Relaxed structures from a DFT study of an adlayer of MeCp on Sc/Si-terminated ScSi(010) (axes c < a < b)

They can include metastable forms and reference structures, such as a clean host or a free molecule. Learned potentials proposed many of the starting structures, and made any amorphous part.

A slab (C6H7Sc44Si44), relaxed in rev-vdW-DF2 with the first 44 atoms held:
101
Lattice="13.552 0 0 -4.034 11.804 0 0 0 27.5" pbc="T T F"
Sc 0.741 0.536 6
Sc 8.998 1.61 6
Sc 3.703 2.683 6
Sc 11.96 3.756 6
Sc 6.666 4.829 6
Sc 1.371 5.902 6
Sc 9.628 6.975 6
Sc 4.334 8.048 6
Sc -0.961 9.121 6
Sc 7.296 10.194 6
Sc 2.001 11.267 6
Si 3.388 0 6.562
Si 11.645 1.073 6.562
Si 6.35 2.146 6.562
Si 1.056 3.219 6.562
Si 9.313 4.292 6.562
Si 4.018 5.365 6.562
Si -1.276 6.439 6.562
Si 6.981 7.512 6.562
Si 1.686 8.585 6.562
Si 9.943 9.658 6.562
Si 4.649 10.731 6.562
Si 10.164 0 8.182
Si 4.869 1.073 8.182
Si -0.425 2.146 8.182
Si 7.832 3.219 8.182
Si 2.537 4.292 8.182
Si 10.794 5.365 8.182
Si 5.5 6.439 8.182
Si 0.205 7.512 8.182
Si 8.462 8.585 8.182
Si 3.167 9.658 8.182
Si -2.127 10.731 8.182
Sc 7.517 0.536 8.744
Sc 2.222 1.61 8.744
Sc 10.479 2.683 8.744
Sc 5.184 3.756 8.744
Sc -0.11 4.829 8.744
Sc 8.147 5.902 8.744
Sc 2.852 6.975 8.744
Sc -2.442 8.048 8.744
Sc 5.815 9.121 8.744
Sc 0.52 10.194 8.744
Sc 8.777 11.267 8.744
Sc 4.866 1.074 10.933
Sc 7.832 3.22 10.94
Sc 10.796 5.365 10.934
Sc 5.503 6.441 10.942
Sc 0.205 7.507 10.933
Sc 8.462 8.585 10.94
Sc 3.17 9.659 10.94
Sc -2.126 10.735 10.934
Sc 6.127 11.801 10.941
Sc -0.421 2.15 10.956
Sc 2.53 4.287 10.956
Si 7.518 0.539 11.496
Si 2.214 1.619 11.524
Si 10.486 2.685 11.49
Si 5.176 3.755 11.489
Si -0.105 4.819 11.524
Si 8.144 5.901 11.496
Si 2.849 6.967 11.49
Si -2.442 8.047 11.495
Si 5.815 9.12 11.496
Si 0.521 10.195 11.494
Si 8.783 11.274 11.491
Si 0.742 0.53 13.142
Si 3.711 2.68 13.127
Si 11.951 3.759 13.141
Si 1.371 5.91 13.129
Si 9.004 1.61 13.167
Si 6.658 4.829 13.167
Si 9.628 6.976 13.162
Si 4.332 8.041 13.167
Si -0.961 9.122 13.16
Si 7.3 10.199 13.167
Si 2.003 11.267 13.162
Sc 3.393 -0.001 13.565
Sc 11.653 1.078 13.581
Sc 6.347 2.143 13.559
Sc 9.314 4.295 13.563
Sc 4.008 5.357 13.614
Sc -1.277 6.442 13.564
Sc 6.982 7.513 13.569
Sc 1.681 8.581 13.56
Sc 9.949 9.663 13.564
Sc 4.65 10.73 13.57
Sc 1.053 3.221 13.959
H 4.205 4.32 15.751
H 3.14 5.829 15.791
C 2.104 3.96 16.142
H 2.944 1.889 16.204
C 0.715 2.125 16.243
C 2.069 2.536 16.177
C -0.097 3.287 16.246
C 0.756 4.416 16.18
C 3.328 4.819 16.223
H 0.45 5.46 16.205
H 0.367 1.096 16.299
H 12.37 3.314 16.301
H 3.64 5.013 17.263

A slab (C6H7Sc44Si44), relaxed in rev-vdW-DF2 with the first 44 atoms held:
101
Lattice="13.552 0 0 -4.034 11.804 0 0 0 27.5" pbc="T T F"
Sc 0.741 0.536 6
Sc 8.998 1.61 6
Sc 3.703 2.683 6
Sc 11.96 3.756 6
Sc 6.666 4.829 6
Sc 1.371 5.902 6
Sc 9.628 6.975 6
Sc 4.334 8.048 6
Sc -0.961 9.121 6
Sc 7.296 10.194 6
Sc 2.001 11.267 6
Si 3.388 0 6.562
Si 11.645 1.073 6.562
Si 6.35 2.146 6.562
Si 1.056 3.219 6.562
Si 9.313 4.292 6.562
Si 4.018 5.365 6.562
Si -1.276 6.439 6.562
Si 6.981 7.512 6.562
Si 1.686 8.585 6.562
Si 9.943 9.658 6.562
Si 4.649 10.731 6.562
Si 10.164 0 8.182
Si 4.869 1.073 8.182
Si -0.425 2.146 8.182
Si 7.832 3.219 8.182
Si 2.537 4.292 8.182
Si 10.794 5.365 8.182
Si 5.5 6.439 8.182
Si 0.205 7.512 8.182
Si 8.462 8.585 8.182
Si 3.167 9.658 8.182
Si -2.127 10.731 8.182
Sc 7.517 0.536 8.744
Sc 2.222 1.61 8.744
Sc 10.479 2.683 8.744
Sc 5.184 3.756 8.744
Sc -0.11 4.829 8.744
Sc 8.147 5.902 8.744
Sc 2.852 6.975 8.744
Sc -2.442 8.048 8.744
Sc 5.815 9.121 8.744
Sc 0.52 10.194 8.744
Sc 8.777 11.267 8.744
Sc 4.873 1.077 10.939
Sc -0.425 2.15 10.937
Sc 7.828 3.213 10.94
Sc 2.533 4.293 10.936
Sc 5.494 6.439 10.939
Sc 8.462 8.583 10.931
Sc 3.173 9.66 10.941
Sc -2.127 10.729 10.931
Sc 6.13 11.803 10.942
Sc 10.799 5.369 10.954
Sc 0.199 7.508 10.954
Si 7.519 0.536 11.496
Si 2.221 1.608 11.496
Si 10.485 2.689 11.492
Si 5.185 3.758 11.495
Si -0.119 4.84 11.529
Si 8.15 5.902 11.481
Si 2.841 6.974 11.492
Si -2.438 8.04 11.522
Si 5.815 9.12 11.498
Si 0.518 10.191 11.482
Si 8.78 11.262 11.505
Si 11.96 3.753 13.147
Si 1.375 5.901 13.147
Si 9.614 6.973 13.115
Si -0.957 9.132 13.117
Si 0.743 0.529 13.166
Si 9.001 1.615 13.168
Si 3.705 2.682 13.162
Si 6.672 4.829 13.166
Si 4.325 8.048 13.167
Si 7.3 10.192 13.169
Si 2 11.262 13.166
Sc 11.649 1.08 13.566
Sc 6.352 2.145 13.57
Sc 1.061 3.212 13.565
Sc 9.321 4.302 13.582
Sc 4.014 5.364 13.563
Sc 6.981 7.509 13.556
Sc 1.673 8.582 13.583
Sc 9.952 9.642 13.598
Sc 4.649 10.731 13.571
Sc -0.645 11.799 13.558
Sc -1.294 6.462 13.953
H 9.599 8.536 15.788
H -2.476 9.62 15.807
C -2.076 7.523 16.141
C -1.343 5.335 16.241
H 10.018 5.832 16.218
C -0.205 6.174 16.242
C 11.057 6.162 16.169
C -0.653 7.519 16.172
H -0.03 8.414 16.22
H -1.341 4.25 16.29
H 0.831 5.851 16.292
C -2.961 8.724 16.253
H 10.379 8.995 17.302

A slab (C6H7Sc44Si44), relaxed in rev-vdW-DF2 with the first 44 atoms held:
101
Lattice="13.552 0 0 -4.034 11.804 0 0 0 27.5" pbc="T T F"
Sc 0.741 0.536 6
Sc 8.998 1.61 6
Sc 3.703 2.683 6
Sc 11.96 3.756 6
Sc 6.666 4.829 6
Sc 1.371 5.902 6
Sc 9.628 6.975 6
Sc 4.334 8.048 6
Sc -0.961 9.121 6
Sc 7.296 10.194 6
Sc 2.001 11.267 6
Si 3.388 0 6.562
Si 11.645 1.073 6.562
Si 6.35 2.146 6.562
Si 1.056 3.219 6.562
Si 9.313 4.292 6.562
Si 4.018 5.365 6.562
Si -1.276 6.439 6.562
Si 6.981 7.512 6.562
Si 1.686 8.585 6.562
Si 9.943 9.658 6.562
Si 4.649 10.731 6.562
Si 10.164 0 8.182
Si 4.869 1.073 8.182
Si -0.425 2.146 8.182
Si 7.832 3.219 8.182
Si 2.537 4.292 8.182
Si 10.794 5.365 8.182
Si 5.5 6.439 8.182
Si 0.205 7.512 8.182
Si 8.462 8.585 8.182
Si 3.167 9.658 8.182
Si -2.127 10.731 8.182
Sc 7.517 0.536 8.744
Sc 2.222 1.61 8.744
Sc 10.479 2.683 8.744
Sc 5.184 3.756 8.744
Sc -0.11 4.829 8.744
Sc 8.147 5.902 8.744
Sc 2.852 6.975 8.744
Sc -2.442 8.048 8.744
Sc 5.815 9.121 8.744
Sc 0.52 10.194 8.744
Sc 8.777 11.267 8.744
Sc 10.165 0.004 10.934
Sc 4.866 1.07 10.941
Sc -0.428 2.147 10.933
Sc 2.537 4.293 10.94
Sc 5.502 6.438 10.934
Sc 0.208 7.514 10.942
Sc 8.463 8.581 10.933
Sc 3.167 9.658 10.94
Sc -2.124 10.732 10.94
Sc 7.837 3.223 10.956
Sc 10.787 5.36 10.956
Si 7.522 0.543 11.491
Si 2.223 1.612 11.496
Si 10.471 2.692 11.524
Si 5.191 3.758 11.49
Si -0.119 4.828 11.489
Si 8.153 5.892 11.524
Si 2.85 6.974 11.496
Si -2.446 8.04 11.49
Si 5.816 9.12 11.495
Si 0.52 10.193 11.496
Si 8.778 11.268 11.494
Si 8.999 1.603 13.142
Si 11.968 3.753 13.127
Si 6.656 4.832 13.141
Si 9.628 6.983 13.129
Si 0.742 0.536 13.162
Si 3.709 2.683 13.167
Si 1.363 5.902 13.167
Si 4.334 8.049 13.162
Si -0.963 9.114 13.167
Si 7.297 10.195 13.16
Si 2.005 11.272 13.167
Sc 3.39 -0.001 13.57
Sc 11.65 1.072 13.565
Sc 6.358 2.151 13.581
Sc 1.052 3.216 13.559
Sc 4.02 5.368 13.563
Sc -1.287 6.43 13.614
Sc 6.98 7.515 13.564
Sc 1.687 8.586 13.569
Sc 9.939 9.654 13.56
Sc 4.654 10.736 13.564
Sc 9.31 4.294 13.959
H -1.089 5.39 15.749
H -2.152 6.9 15.793
C 10.361 5.031 16.141
H 11.199 2.96 16.204
C 8.97 3.199 16.243
C 10.325 3.608 16.177
C 8.16 4.361 16.246
C 9.014 5.489 16.18
C -1.965 5.889 16.223
H 8.71 6.534 16.205
H 8.621 2.17 16.299
H 7.075 4.39 16.3
H -1.652 6.08 17.263

A slab (C6H7Sc44Si44), relaxed in rev-vdW-DF2 with the first 44 atoms held:
101
Lattice="13.552 0 0 -4.034 11.804 0 0 0 27.5" pbc="T T F"
Sc 0.741 0.536 6
Sc 8.998 1.61 6
Sc 3.703 2.683 6
Sc 11.96 3.756 6
Sc 6.666 4.829 6
Sc 1.371 5.902 6
Sc 9.628 6.975 6
Sc 4.334 8.048 6
Sc -0.961 9.121 6
Sc 7.296 10.194 6
Sc 2.001 11.267 6
Si 3.388 0 6.562
Si 11.645 1.073 6.562
Si 6.35 2.146 6.562
Si 1.056 3.219 6.562
Si 9.313 4.292 6.562
Si 4.018 5.365 6.562
Si -1.276 6.439 6.562
Si 6.981 7.512 6.562
Si 1.686 8.585 6.562
Si 9.943 9.658 6.562
Si 4.649 10.731 6.562
Si 10.164 0 8.182
Si 4.869 1.073 8.182
Si -0.425 2.146 8.182
Si 7.832 3.219 8.182
Si 2.537 4.292 8.182
Si 10.794 5.365 8.182
Si 5.5 6.439 8.182
Si 0.205 7.512 8.182
Si 8.462 8.585 8.182
Si 3.167 9.658 8.182
Si -2.127 10.731 8.182
Sc 7.517 0.536 8.744
Sc 2.222 1.61 8.744
Sc 10.479 2.683 8.744
Sc 5.184 3.756 8.744
Sc -0.11 4.829 8.744
Sc 8.147 5.902 8.744
Sc 2.852 6.975 8.744
Sc -2.442 8.048 8.744
Sc 5.815 9.121 8.744
Sc 0.52 10.194 8.744
Sc 8.777 11.267 8.744
Sc 10.161 -0.001 10.94
Sc 4.869 1.073 10.94
Sc -0.426 2.151 10.933
Sc 7.828 3.216 10.942
Sc 2.535 4.293 10.935
Sc 5.499 6.438 10.94
Sc 8.464 8.583 10.933
Sc 3.17 9.661 10.941
Sc -2.128 10.727 10.934
Sc 10.801 5.37 10.956
Sc 0.199 7.508 10.956
Si 7.516 0.538 11.496
Si 2.221 1.61 11.495
Si 10.483 2.69 11.49
Si 5.187 3.757 11.496
Si -0.116 4.84 11.524
Si 8.155 5.902 11.49
Si 2.845 6.973 11.491
Si -2.435 8.039 11.524
Si 5.813 9.119 11.496
Si 0.514 10.188 11.49
Si 8.776 11.267 11.494
Si 11.961 3.748 13.128
Si 1.379 5.899 13.142
Si 9.619 6.977 13.128
Si -0.963 9.129 13.141
Si 0.74 0.536 13.159
Si 9 1.616 13.167
Si 3.703 2.682 13.162
Si 6.673 4.828 13.167
Si 4.327 8.048 13.167
Si 7.295 10.195 13.163
Si 1.997 11.262 13.167
Sc 11.65 1.078 13.56
Sc 6.35 2.144 13.569
Sc 1.056 3.216 13.565
Sc 9.325 4.299 13.614
Sc 4.016 5.363 13.563
Sc 6.983 7.515 13.559
Sc 1.678 8.58 13.581
Sc 9.938 9.659 13.564
Sc 4.647 10.732 13.57
Sc -0.651 11.8 13.564
Sc -1.277 6.44 13.959
H 10.232 3.798 15.766
H 9.139 5.288 15.779
C 11.239 5.681 16.141
H -0.621 4.223 16.205
C 10.034 4.795 16.224
C -0.954 5.259 16.178
C -0.13 6.41 16.245
C -2.314 7.105 16.178
C -0.971 7.55 16.245
H 10.346 7.729 16.203
H 0.955 6.41 16.301
H -0.65 8.588 16.3
H 9.744 4.574 17.265

A slab (C6H7Sc44Si44), relaxed in rev-vdW-DF2 with the first 44 atoms held:
101
Lattice="13.552 0 0 -4.034 11.804 0 0 0 27.5" pbc="T T F"
Sc 0.741 0.536 6
Sc 8.998 1.61 6
Sc 3.703 2.683 6
Sc 11.96 3.756 6
Sc 6.666 4.829 6
Sc 1.371 5.902 6
Sc 9.628 6.975 6
Sc 4.334 8.048 6
Sc -0.961 9.121 6
Sc 7.296 10.194 6
Sc 2.001 11.267 6
Si 3.388 0 6.562
Si 11.645 1.073 6.562
Si 6.35 2.146 6.562
Si 1.056 3.219 6.562
Si 9.313 4.292 6.562
Si 4.018 5.365 6.562
Si -1.276 6.439 6.562
Si 6.981 7.512 6.562
Si 1.686 8.585 6.562
Si 9.943 9.658 6.562
Si 4.649 10.731 6.562
Si 10.164 0 8.182
Si 4.869 1.073 8.182
Si -0.425 2.146 8.182
Si 7.832 3.219 8.182
Si 2.537 4.292 8.182
Si 10.794 5.365 8.182
Si 5.5 6.439 8.182
Si 0.205 7.512 8.182
Si 8.462 8.585 8.182
Si 3.167 9.658 8.182
Si -2.127 10.731 8.182
Sc 7.517 0.536 8.744
Sc 2.222 1.61 8.744
Sc 10.479 2.683 8.744
Sc 5.184 3.756 8.744
Sc -0.11 4.829 8.744
Sc 8.147 5.902 8.744
Sc 2.852 6.975 8.744
Sc -2.442 8.048 8.744
Sc 5.815 9.121 8.744
Sc 0.52 10.194 8.744
Sc 8.777 11.267 8.744
Sc 4.855 1.075 10.948
Sc -0.423 2.139 10.915
Sc 7.821 3.224 10.942
Sc 2.552 4.288 10.945
Sc 10.792 5.37 10.915
Sc 5.513 6.438 10.95
Sc 0.209 7.519 10.943
Sc 3.167 9.656 10.943
Sc 6.127 11.795 10.941
Sc 8.466 8.588 10.953
Sc -2.133 10.73 10.954
Si 7.513 0.538 11.487
Si 2.208 1.618 11.524
Si 10.463 2.673 11.452
Si 5.186 3.755 11.511
Si -0.089 4.84 11.455
Si 8.161 5.894 11.52
Si 2.856 6.972 11.492
Si -2.436 8.036 11.519
Si 5.821 9.127 11.507
Si 0.513 10.189 11.504
Si 8.77 11.283 11.523
Si 11.965 3.754 12.935
Si 8.989 1.608 13.129
Si 1.373 5.899 13.148
Si 0.726 0.548 13.18
Si 3.684 2.685 13.188
Si 6.699 4.824 13.195
Si 9.637 6.967 13.167
Si 4.336 8.05 13.172
Si -0.961 9.086 13.19
Si 7.295 10.231 13.192
Si 1.999 11.265 13.169
Sc 6.344 2.143 13.572
Sc 4.032 5.368 13.57
Sc 6.987 7.527 13.576
Sc 1.687 8.579 13.574
Sc 9.944 9.656 13.579
Sc 4.646 10.738 13.573
Sc -0.651 11.79 13.573
Sc 11.639 1.19 13.665
Sc 0.971 3.243 13.659
Sc 9.419 4.261 13.66
Sc -1.285 6.33 13.65
H 1.507 4.191 15.845
H 1.277 2.39 15.908
C 12.008 2.518 16.005
C 10.719 3.122 15.973
C 10.892 4.531 15.983
C -1.259 4.795 16.024
H 9.772 2.593 16.084
C -0.569 3.556 16.054
H 10.106 5.274 16.143
H 12.22 1.462 16.219
H -0.79 5.77 16.207
C 0.902 3.368 16.287
H 1.164 3.37 17.358

A slab (C12H14Sc44Si44), relaxed in rev-vdW-DF2 with the first 44 atoms held:
114
Lattice="13.552 0 0 -4.034 11.804 0 0 0 27.5" pbc="T T F"
Sc 0.741 0.536 6
Sc 8.998 1.61 6
Sc 3.703 2.683 6
Sc 11.96 3.756 6
Sc 6.666 4.829 6
Sc 1.371 5.902 6
Sc 9.628 6.975 6
Sc 4.334 8.048 6
Sc -0.961 9.121 6
Sc 7.296 10.194 6
Sc 2.001 11.267 6
Si 3.388 0 6.562
Si 11.645 1.073 6.562
Si 6.35 2.146 6.562
Si 1.056 3.219 6.562
Si 9.313 4.292 6.562
Si 4.018 5.365 6.562
Si -1.276 6.439 6.562
Si 6.981 7.512 6.562
Si 1.686 8.585 6.562
Si 9.943 9.658 6.562
Si 4.649 10.731 6.562
Si 10.164 0 8.182
Si 4.869 1.073 8.182
Si -0.425 2.146 8.182
Si 7.832 3.219 8.182
Si 2.537 4.292 8.182
Si 10.794 5.365 8.182
Si 5.5 6.439 8.182
Si 0.205 7.512 8.182
Si 8.462 8.585 8.182
Si 3.167 9.658 8.182
Si -2.127 10.731 8.182
Sc 7.517 0.536 8.744
Sc 2.222 1.61 8.744
Sc 10.479 2.683 8.744
Sc 5.184 3.756 8.744
Sc -0.11 4.829 8.744
Sc 8.147 5.902 8.744
Sc 2.852 6.975 8.744
Sc -2.442 8.048 8.744
Sc 5.815 9.121 8.744
Sc 0.52 10.194 8.744
Sc 8.777 11.267 8.744
Sc 4.869 1.077 10.933
Sc 7.829 3.219 10.926
Sc 10.794 5.362 10.931
Sc 0.209 7.511 10.934
Sc 8.466 8.59 10.933
Sc 3.163 9.65 10.932
Sc -2.13 10.732 10.931
Sc 10.17 0.003 10.954
Sc -0.437 2.138 10.955
Sc 2.545 4.299 10.958
Sc 5.491 6.432 10.955
Si 7.523 0.539 11.488
Si 2.218 1.615 11.488
Si 10.484 2.673 11.522
Si 5.172 3.763 11.526
Si -0.107 4.823 11.488
Si 8.139 5.9 11.487
Si 2.857 6.962 11.526
Si -2.444 8.046 11.494
Si 5.815 9.119 11.483
Si 0.521 10.195 11.494
Si 8.768 11.274 11.522
Si 0.75 0.534 13.128
Si 8.988 1.611 13.138
Si 3.694 2.678 13.148
Si 11.961 3.761 13.128
Si 6.675 4.827 13.123
Si 1.362 5.897 13.149
Si 4.335 8.062 13.126
Si 7.294 10.177 13.137
Si 9.621 6.975 13.159
Si -0.961 9.12 13.159
Si 2.006 11.268 13.16
Sc 3.388 0 13.555
Sc 6.356 2.147 13.558
Sc 1.045 3.213 13.623
Sc 9.307 4.292 13.554
Sc -1.28 6.435 13.555
Sc 6.974 7.508 13.607
Sc 1.686 8.587 13.565
Sc 9.947 9.657 13.563
Sc 4.65 10.731 13.57
Sc 11.641 1.062 13.956
Sc 4.027 5.374 13.965
H 6.098 8.031 15.749
H 1.209 2.196 15.771
H 0.116 3.689 15.77
H 7.192 6.541 15.767
C 12.666 1.809 16.144
C 5.091 6.152 16.138
C 12.666 0.385 16.178
C 10.482 1.083 16.239
C 11.307 2.233 16.178
C 0.32 2.692 16.226
H 10.976 3.269 16.206
H 5.978 4.103 16.202
C 5.088 4.729 16.181
C 3.733 6.578 16.184
C 6.298 7.037 16.211
H 3.404 7.615 16.206
H 9.523 11.564 16.205
C 7.288 11.745 16.239
H 9.396 1.084 16.291
H 3.425 3.251 16.319
C 3.745 4.287 16.259
H 1.822 5.438 16.321
C 2.907 5.431 16.26
H 6.965 10.708 16.29
H 6.592 7.264 17.25
H 0.62 2.912 17.265

A slab (C12H14Sc44Si44), relaxed in rev-vdW-DF2 with the first 44 atoms held:
114
Lattice="13.552 0 0 -4.034 11.804 0 0 0 27.5" pbc="T T F"
Sc 0.741 0.536 6
Sc 8.998 1.61 6
Sc 3.703 2.683 6
Sc 11.96 3.756 6
Sc 6.666 4.829 6
Sc 1.371 5.902 6
Sc 9.628 6.975 6
Sc 4.334 8.048 6
Sc -0.961 9.121 6
Sc 7.296 10.194 6
Sc 2.001 11.267 6
Si 3.388 0 6.562
Si 11.645 1.073 6.562
Si 6.35 2.146 6.562
Si 1.056 3.219 6.562
Si 9.313 4.292 6.562
Si 4.018 5.365 6.562
Si -1.276 6.439 6.562
Si 6.981 7.512 6.562
Si 1.686 8.585 6.562
Si 9.943 9.658 6.562
Si 4.649 10.731 6.562
Si 10.164 0 8.182
Si 4.869 1.073 8.182
Si -0.425 2.146 8.182
Si 7.832 3.219 8.182
Si 2.537 4.292 8.182
Si 10.794 5.365 8.182
Si 5.5 6.439 8.182
Si 0.205 7.512 8.182
Si 8.462 8.585 8.182
Si 3.167 9.658 8.182
Si -2.127 10.731 8.182
Sc 7.517 0.536 8.744
Sc 2.222 1.61 8.744
Sc 10.479 2.683 8.744
Sc 5.184 3.756 8.744
Sc -0.11 4.829 8.744
Sc 8.147 5.902 8.744
Sc 2.852 6.975 8.744
Sc -2.442 8.048 8.744
Sc 5.815 9.121 8.744
Sc 0.52 10.194 8.744
Sc 8.777 11.267 8.744
Sc 4.872 1.073 10.933
Sc -0.422 2.153 10.933
Sc 7.829 3.212 10.933
Sc 2.534 4.293 10.933
Sc 5.5 6.441 10.932
Sc 8.462 8.585 10.925
Sc -2.127 10.728 10.932
Sc 10.804 5.371 10.955
Sc 0.197 7.506 10.955
Sc 3.176 9.664 10.955
Sc 6.12 11.798 10.955
Si 7.523 0.526 11.525
Si 2.219 1.609 11.495
Si 10.479 2.682 11.486
Si 5.188 3.756 11.495
Si -0.116 4.839 11.524
Si 8.156 5.903 11.487
Si 2.85 6.979 11.486
Si -2.433 8.041 11.523
Si 5.806 9.128 11.522
Si 0.522 10.191 11.486
Si 8.769 11.266 11.486
Si 8.999 1.624 13.129
Si 11.96 3.741 13.129
Si 1.382 5.903 13.144
Si 9.619 6.976 13.124
Si 4.329 8.04 13.141
Si -0.957 9.13 13.141
Si 7.305 10.193 13.123
Si 1.99 11.267 13.144
Si 0.733 0.536 13.16
Si 3.703 2.683 13.158
Si 6.674 4.829 13.16
Sc 11.64 1.07 13.605
Sc 6.349 2.148 13.564
Sc 1.058 3.217 13.564
Sc 9.319 4.294 13.605
Sc 4.021 5.367 13.558
Sc 6.988 7.514 13.554
Sc 1.686 8.585 13.59
Sc 9.936 9.655 13.554
Sc -0.649 11.803 13.558
Sc -1.276 6.44 13.958
Sc 4.649 10.73 13.959
H 10.227 3.812 15.739
H 11.835 0.041 15.762
H 10.757 1.538 15.757
H 9.135 5.3 15.776
C 11.235 5.685 16.14
C 5.701 11.473 16.141
C 8.381 0.109 16.183
C 10.95 0.541 16.216
H 8.062 1.15 16.211
H -0.625 4.226 16.208
C 10.029 4.801 16.215
C -0.958 5.262 16.181
C -0.135 6.413 16.247
C -2.318 7.108 16.175
C -0.975 7.554 16.245
H 10.342 7.732 16.197
H 6.568 9.415 16.195
C 4.335 9.621 16.244
C 5.684 10.05 16.174
C 3.509 10.773 16.25
H 0.951 6.412 16.305
H -0.654 8.591 16.299
H 4.001 8.588 16.298
H 2.424 10.787 16.308
H 11.249 0.763 17.255
H 9.741 4.562 17.253

A slab (C12H14Sc44Si44), relaxed in rev-vdW-DF2 with the first 44 atoms held:
114
Lattice="13.552 0 0 -4.034 11.804 0 0 0 27.5" pbc="T T F"
Sc 0.741 0.536 6
Sc 8.998 1.61 6
Sc 3.703 2.683 6
Sc 11.96 3.756 6
Sc 6.666 4.829 6
Sc 1.371 5.902 6
Sc 9.628 6.975 6
Sc 4.334 8.048 6
Sc -0.961 9.121 6
Sc 7.296 10.194 6
Sc 2.001 11.267 6
Si 3.388 0 6.562
Si 11.645 1.073 6.562
Si 6.35 2.146 6.562
Si 1.056 3.219 6.562
Si 9.313 4.292 6.562
Si 4.018 5.365 6.562
Si -1.276 6.439 6.562
Si 6.981 7.512 6.562
Si 1.686 8.585 6.562
Si 9.943 9.658 6.562
Si 4.649 10.731 6.562
Si 10.164 0 8.182
Si 4.869 1.073 8.182
Si -0.425 2.146 8.182
Si 7.832 3.219 8.182
Si 2.537 4.292 8.182
Si 10.794 5.365 8.182
Si 5.5 6.439 8.182
Si 0.205 7.512 8.182
Si 8.462 8.585 8.182
Si 3.167 9.658 8.182
Si -2.127 10.731 8.182
Sc 7.517 0.536 8.744
Sc 2.222 1.61 8.744
Sc 10.479 2.683 8.744
Sc 5.184 3.756 8.744
Sc -0.11 4.829 8.744
Sc 8.147 5.902 8.744
Sc 2.852 6.975 8.744
Sc -2.442 8.048 8.744
Sc 5.815 9.121 8.744
Sc 0.52 10.194 8.744
Sc 8.777 11.267 8.744
Sc 7.832 3.224 10.93
Sc 2.538 4.287 10.935
Sc 10.791 5.363 10.93
Sc 5.498 6.439 10.94
Sc 0.205 7.515 10.931
Sc 8.459 8.591 10.935
Sc 3.164 9.653 10.931
Sc 10.173 0.006 10.955
Sc 4.856 1.068 10.955
Sc -0.43 2.142 10.954
Sc -2.127 10.736 10.955
Si 7.514 0.536 11.473
Si 2.215 1.595 11.526
Si 10.481 2.674 11.52
Si 5.175 3.745 11.493
Si -0.115 4.823 11.485
Si 8.144 5.902 11.494
Si 2.852 6.975 11.494
Si -2.44 8.055 11.486
Si 5.822 9.132 11.493
Si 0.514 10.204 11.52
Si 8.779 11.283 11.525
Si 0.735 0.538 13.142
Si 8.966 1.614 13.112
Si 3.69 2.682 13.136
Si 11.957 3.771 13.128
Si -0.961 9.108 13.129
Si 7.306 10.198 13.136
Si 2.026 11.263 13.115
Si 6.66 4.825 13.165
Si 1.366 5.898 13.16
Si 9.63 6.979 13.161
Si 4.336 8.052 13.164
Sc 6.336 2.143 13.601
Sc 1.042 3.222 13.582
Sc 9.306 4.294 13.56
Sc 4.009 5.36 13.562
Sc -1.278 6.439 13.555
Sc 6.987 7.518 13.561
Sc 1.69 8.583 13.561
Sc 9.953 9.656 13.582
Sc 4.659 10.733 13.602
Sc 11.607 1.112 13.967
Sc -0.625 11.771 13.965
H 5.357 2.67 15.731
H 5.668 10.179 15.709
H 6.531 1.248 15.795
H 4.462 11.57 15.825
C 10.559 0.324 16.146
C 4.461 0.734 16.144
H 9.443 2.257 16.143
C 11.956 0.055 16.219
C 3.073 1.046 16.213
C 5.605 1.699 16.22
C 10.401 1.739 16.156
C 11.679 2.334 16.238
C -0.753 10.564 16.239
H 1.484 10.571 16.15
C 0.543 11.119 16.157
C 5.408 11.133 16.222
C 12.643 1.297 16.271
H 2.66 2.051 16.272
H 11.886 3.399 16.274
H -0.993 9.505 16.277
H 8.366 10.867 16.283
C -1.685 11.629 16.268
H 0.164 1.435 16.369
H -2.762 11.526 16.361
H 5.871 1.96 17.258
H 5.167 10.845 17.259
